Relaxed crystal structures

TiGe (Fm-3m), relaxed in r2SCAN:
{"group": "Fm-3m", "cell": {"a": 5.174}, "sites": [["Ti", "4a", 0, 0, 0], ["Ge", "4b", 0.5, 0.5, 0.5]]}

Ti3MoC3 (Cmcm), relaxed in PBEsol:
{"group": "Cmcm", "cell": {"a": 8.562, "b": 8.385, "c": 4.292}, "sites": [["Ti", "4c", 0, 0.1195, 0.25], ["Ti", "8g", 0.2404, 0.8726, 0.25], ["Mo", "4c", 0, 0.6121, 0.25], ["C", "4c", 0, 0.8681, 0.25], ["C", "8g", 0.2489, 0.6244, 0.25]]}
